Relaxed crystal structures

C5H4OS2Br2 (C2/c), relaxed in r2SCAN+D4:
{"group": "C2/c", "cell": {"a": 14.912, "b": 7.869, "c": 7.422, "beta": 105.45}, "sites": [["C", "4e", 0, 0.1602, 0.25], ["C", "8f", 0.0432, 0.1617, 0.81], ["C", "8f", 0.0961, 0.3147, 0.8892], ["H", "8f", 0.0535, 0.4279, 0.8757], ["H", "8f", 0.1362, 0.2976, 0.0333], ["O", "4e", 0, 0.314, 0.25], ["S", "8f", 0.0942, 0.0347, 0.3771], ["Br", "8f", 0.1922, 0.3714, 0.7569]]}

(C4H7N)2(Br2) (C2/m), relaxed in r2SCAN+D4:
{"group": "C2/m", "cell": {"a": 20.432, "b": 6.678, "c": 4.324, "beta": 93.36}, "sites": [["Br", "4i", 0.0561, 0, 0.9743], ["N", "4i", 0.1943, 0, 0.9087], ["C", "4i", 0.2403, 0, 0.766], ["C", "4i", 0.2996, 0, 0.5983], ["C", "4i", 0.3617, 0, 0.8161], ["C", "4i", 0.423, 0, 0.6341], ["H", "8j", 0.2987, 0.1314, 0.4471], ["H", "8j", 0.361, 0.132, 0.9644], ["H", "4i", 0.4666, 0, 0.7912], ["H", "8j", 0.4252, 0.1328, 0.488]]}

(C4H7N)2(Br2) (P-1), relaxed in r2SCAN+D4:
{"group": "P-1", "cell": {"a": 5.507, "b": 5.909, "c": 10.851, "alpha": 117.84, "beta": 74.94, "gamma": 110.82}, "sites": [["Br", "2i", 0.3955, 0.1682, 0.0618], ["N", "2i", 0.1548, 0.5718, 0.2129], ["C", "2i", 0.8075, 0.8161, 0.2602], ["C", "2i", 1.0006, -0.3212, 0.232], ["C", "2i", 0.6621, 1.2332, 0.3992], ["C", "2i", 0.878, 0.105, 0.3699], ["H", "2i", -0.2159, -0.1912, 0.1612], ["H", "2i", 0.6319, 0.2348, 0.3042], ["H", "2i", 0.6196, 0.7025, 0.294], ["H", "2i", 0.4767, 1.1245, 0.4377], ["H", "2i", 0.9096, 0.1101, 0.4666], ["H", "2i", 0.0614, 0.2155, 0.3312], ["H", "2i", 0.7107, 0.4379, 0.4778]]}

(C4H6O2)(Br2) (P-1), relaxed in r2SCAN+D4:
{"group": "P-1", "cell": {"a": 5.115, "b": 7.524, "c": 7.392, "alpha": 88.28, "beta": 46.98, "gamma": 65.89}, "sites": [["C", "2i", 0.0373, 0.077, 0.035], ["O", "2i", -0.0072, 0.0825, 0.2191], ["C", "2i", 0.1601, 0.2045, 0.8686], ["Br", "2i", -0.0034, 0.3724, 0.4139], ["H", "2i", 0.1881, 0.3115, 0.9408], ["H", "2i", 0.4609, 0.1007, 0.6619], ["H", "2i", 0.9309, 0.2891, 0.8669]]}

(C4H6O4)(Br2) (P-1), relaxed in r2SCAN+D4:
{"group": "P-1", "cell": {"a": 5.181, "b": 5.943, "c": 11.236, "alpha": 93.7, "beta": 39.77, "gamma": 82.65}, "sites": [["C", "2i", -0.0051, 0.0592, 0.0649], ["O", "2i", 0.0671, 0.9496, 0.1277], ["O", "2i", -0.1005, 0.2883, 0.0942], ["C", "2i", -0.1117, 0.4205, 0.2115], ["H", "2i", -0.1689, 0.6014, 0.2102], ["H", "2i", 0.189, 0.3592, 0.1483], ["H", "2i", 0.6369, 0.3961, 0.3562], ["Br", "2i", 0.0097, 0.9901, 0.3931]]}

(C4H6O4)(Br2) (P-1), relaxed in r2SCAN+D4:
{"group": "P-1", "cell": {"a": 4.721, "b": 6.999, "c": 9.792, "alpha": 70.32, "beta": 131.44, "gamma": 86.03}, "sites": [["C", "2i", -0.0699, 0.1249, 0.9615], ["O", "2i", -0.1871, 0.2125, 0.0128], ["O", "2i", -0.045, 0.2275, 0.8321], ["C", "2i", -0.1399, 0.4616, 0.7599], ["H", "2i", -0.1108, 0.5183, 0.6538], ["H", "2i", 0.0817, 0.4828, 0.8946], ["H", "2i", 0.5465, 0.5508, 0.6775], ["Br", "2i", -0.0656, 0.0453, 0.3533]]}

(C6H8O4)(Br2) (P-1), relaxed in r2SCAN+D4:
{"group": "P-1", "cell": {"a": 4.938, "b": 5.892, "c": 12.947, "alpha": 91.87, "beta": 43.24, "gamma": 83.08}, "sites": [["C", "2i", 0.0083, 0.1086, 0.0117], ["C", "2i", 0.0188, 0.1806, 0.1186], ["C", "2i", -0.0509, 0.5065, 0.2524], ["O", "2i", 0.0619, 0.0507, 0.1787], ["O", "2i", -0.0313, 0.4114, 0.1426], ["H", "2i", 0.0088, 0.2398, 0.955], ["H", "2i", -0.1017, 0.693, 0.2593], ["H", "2i", 0.2327, 0.4415, 0.2131], ["H", "2i", 0.7016, 0.4574, 0.3626], ["Br", "2i", 0.0286, 0.0221, 0.404]]}

(C6H8O4)(Br2) (P-1), relaxed in r2SCAN+D4:
{"group": "P-1", "cell": {"a": 3.974, "b": 7.785, "c": 9.989, "alpha": 71.89, "beta": 61.04, "gamma": 98.3}, "sites": [["C", "2i", 0.0065, 0.9654, 0.0684], ["C", "2i", 0.0228, 0.0759, 0.1623], ["C", "2i", 0.0113, 0.3609, 0.1946], ["O", "2i", 0.0489, 1.014, 0.2835], ["O", "2i", 0.0123, 0.2522, 0.1008], ["H", "2i", 0.0074, 0.821, 0.1191], ["H", "2i", 0.0072, 0.4992, 0.1273], ["H", "2i", 0.2858, 0.3796, 0.1961], ["H", "2i", 0.7398, 0.285, 0.3248], ["Br", "2i", 0.023, 0.6563, 0.4276]]}

(C4H6O4)(Br2) (P-1), relaxed in r2SCAN+D4:
{"group": "P-1", "cell": {"a": 5.094, "b": 4.213, "c": 14.413, "alpha": 101.45, "beta": 44.44, "gamma": 84.89}, "sites": [["C", "2i", 0.0079, 0.9403, 0.0441], ["C", "2i", -0.0758, 0.212, 0.2267], ["O", "2i", -0.1147, 0.2506, 0.1478], ["O", "2i", 0.0758, 0.9383, 0.2115], ["H", "2i", -0.1945, 0.461, 0.3061], ["H", "2i", 0.3065, 0.7772, -0.0207], ["H", "2i", 0.8011, 0.8019, 0.1009], ["Br", "2i", 0.0202, 0.9904, 0.4133]]}

(C6H2O2Cl2)(Br2) (P-1), relaxed in r2SCAN+D4:
{"group": "P-1", "cell": {"a": 4.019, "b": 7.664, "c": 9.54, "alpha": 95.41, "beta": 55.91, "gamma": 86.13}, "sites": [["O", "2i", 0.032, 0.0494, 0.2718], ["C", "2i", 0.0074, 0.0292, 0.1495], ["C", "2i", 0.0114, 0.8486, 0.0737], ["C", "2i", -0.0114, 0.1774, 0.0673], ["Cl", "2i", 0.0243, 0.6796, 0.1748], ["H", "2i", -0.0189, 0.3076, 0.1246], ["Br", "2i", 0.0131, 0.365, 0.4282]]}

(C6H2O2Cl2)(Br2) (P-1), relaxed in r2SCAN:
{"group": "P-1", "cell": {"a": 5.359, "b": 7.667, "c": 9.714, "alpha": 95.29, "beta": 41.55, "gamma": 100.13}, "sites": [["O", "2i", 0.1082, 0.0662, 0.2274], ["C", "2i", 0.057, 0.0379, 0.1235], ["C", "2i", 0.0099, 0.8527, 0.0742], ["C", "2i", 0.0417, 0.1811, 0.0418], ["Cl", "2i", 0.0229, 0.6893, 0.1751], ["H", "2i", 0.0759, 0.3144, 0.0786], ["Br", "2i", 0.0515, 0.3742, 0.4086]]}

(C4H6O2)(Br2) (P21/c), relaxed in r2SCAN+D4:
{"group": "P2_1/c", "cell": {"a": 9.988, "b": 3.986, "c": 10.638, "beta": 105.69}, "sites": [["C", "4e", 0.9263, 0.0778, 0.9771], ["O", "4e", 0.8899, 0.2668, 0.0514], ["C", "4e", 0.8415, 0.9902, 0.844], ["Br", "4e", 0.6161, 0.4319, 0.0113], ["H", "4e", 0.7376, 1.0941, 0.8253], ["H", "4e", 0.8929, 0.0861, 0.7725], ["H", "4e", 0.8365, 0.7188, 0.8307]]}

(C4H6O2)(Br2) (C2/m), relaxed in r2SCAN+D4:
{"group": "C2/m", "cell": {"a": 10.739, "b": 7.097, "c": 5.656, "beta": 109.73}, "sites": [["C", "4i", 0.0768, 0, 0.0424], ["O", "4i", 0.1271, 0, 0.8797], ["C", "4i", 0.1491, 0, 0.3167], ["Br", "4i", 0.3857, 0, 0.9721], ["H", "4i", 0.2551, 0, 0.3547], ["H", "8j", 0.1197, 0.1222, 0.4026]]}
